Relaxed crystal structures

Mn2B2H (I41/amd), relaxed in r2SCAN:
{"group": "I4_1/amd", "origin": 2, "cell": {"a": 3.007, "c": 15.922}, "sites": [["Mn", "8e", 0, 0.25, 0.1791], ["B", "8e", 0, 0.25, 0.0303], ["H", "4a", 0, 0.75, 0.125]]}

LaMnB4 (Cmmm), relaxed in r2SCAN:
{"group": "Cmmm", "cell": {"a": 7.673, "b": 9.6, "c": 3.597}, "sites": [["La", "4i", 0, 0.1932, 0], ["Mn", "4g", 0.3328, 0, 0], ["B", "4h", 0.1498, 0, 0.5], ["B", "4j", 0, 0.4099, 0.5], ["B", "8q", 0.2176, 0.3459, 0.5]]}

SmMnB4 (Cmmm), relaxed in r2SCAN:
{"group": "Cmmm", "cell": {"a": 7.415, "b": 9.46, "c": 3.486}, "sites": [["Sm", "4i", 0, 0.1976, 0], ["Mn", "4g", 0.3283, 0, 0], ["B", "4h", 0.1303, 0, 0.5], ["B", "4j", 0, 0.4095, 0.5], ["B", "8q", 0.2218, 0.3449, 0.5]]}

NdMnB4 (Pbam), relaxed in r2SCAN:
{"group": "Pbam", "cell": {"a": 6.058, "b": 11.754, "c": 3.536}, "sites": [["Nd", "4g", 0.1253, 0.1513, 0], ["Mn", "4g", 0.1314, 0.4147, 0], ["B", "4h", 0.2802, 0.3168, 0.5], ["B", "4h", 0.3589, 0.4669, 0.5], ["B", "4h", 0.3891, 0.0455, 0.5], ["B", "4h", 0.4778, 0.188, 0.5]]}

NaMnB4 (Pbam), relaxed in r2SCAN:
{"group": "Pbam", "cell": {"a": 5.899, "b": 11.426, "c": 3.311}, "sites": [["Na", "4g", 0.1253, 0.1521, 0], ["Mn", "4g", 0.1314, 0.4142, 0], ["B", "4h", 0.2868, 0.3151, 0.5], ["B", "4h", 0.3659, 0.4678, 0.5], ["B", "4h", 0.384, 0.0484, 0.5], ["B", "4h", 0.4773, 0.1934, 0.5]]}

CaMnB4 (Pbam), relaxed in r2SCAN:
{"group": "Pbam", "cell": {"a": 5.965, "b": 11.544, "c": 3.368}, "sites": [["Ca", "4g", 0.1242, 0.1515, 0], ["Mn", "4g", 0.1291, 0.4149, 0], ["B", "4h", 0.2806, 0.3164, 0.5], ["B", "4h", 0.3611, 0.4682, 0.5], ["B", "4h", 0.3872, 0.0463, 0.5], ["B", "4h", 0.4743, 0.19, 0.5]]}

CaMnB4 (Cmmm), relaxed in r2SCAN:
{"group": "Cmmm", "cell": {"a": 7.324, "b": 9.409, "c": 3.365}, "sites": [["Ca", "4i", 0, 0.1971, 0], ["Mn", "4g", 0.3295, 0, 0], ["B", "4h", 0.1305, 0, 0.5], ["B", "4j", 0, 0.4091, 0.5], ["B", "8q", 0.2213, 0.3439, 0.5]]}

CaMnB4 (P4/mmm), relaxed in r2SCAN:
{"group": "P4/mmm", "cell": {"a": 4.273, "c": 3.536}, "sites": [["Ca", "1c", 0.5, 0.5, 0], ["Mn", "1a", 0, 0, 0], ["B", "4m", 0.2982, 0, 0.5]]}
